Relaxed structures: Fm-3m TiN(100) on Fm-3m Rb2Te(111)

10 cells of TiN(100) on 3 of Rb2Te(111), with [01-1] along [10-1]; the film is strained by +4.2% and +0.3% in the plane and −0.7% along its normal. The learned potential PET-MAD placed the film on the substrate, for up to three pairs of terminations. DFT then relaxed up to 6 Å on each side of the interface, with the rest of the substrate held and the rest of the film rigid, and the same atoms of each slab alone.

The slab of Fm-3m Rb2Te(111) alone (24 Rb and 12 Te atoms), relaxed in r2SCAN+rVV10:
36
Lattice="6.0023 0 0 -3.0011 15.5943 0 0 0 30.24" pbc="T T F"
Rb -0.002 3.47 6.56
Rb 2.999 8.668 6.56
Rb -0.002 13.866 6.56
Te 6 0.004 7.741
Te 2.999 5.203 7.741
Te -0.002 10.401 7.741
Rb 3.005 1.74 9.008
Rb 0.004 6.938 9.008
Rb 3.005 12.136 9.008
Rb 0 0 11.444
Rb 3.001 5.198 11.444
Rb 0 10.396 11.444
Te 3.001 1.733 12.669
Te 0 6.931 12.669
Te 3.001 12.129 12.669
Rb 0 3.465 13.894
Rb 3.001 8.664 13.894
Rb 0 13.862 13.894
Rb 3.001 1.733 16.344
Rb 0 6.931 16.344
Rb 3.001 12.129 16.344
Te 0 3.465 17.57
Te 3.001 8.664 17.57
Te 0 13.862 17.57
Rb 0 0 18.795
Rb 3.001 5.198 18.795
Rb 0 10.396 18.795
Rb 0.001 3.464 21.231
Rb 3.002 8.662 21.231
Rb 0.001 13.86 21.231
Te 3 5.196 22.495
Te -0.001 10.395 22.495
Te 3 15.593 22.495
Rb 3.001 1.73 23.68
Rb 0 6.928 23.68
Rb 3.001 12.126 23.68
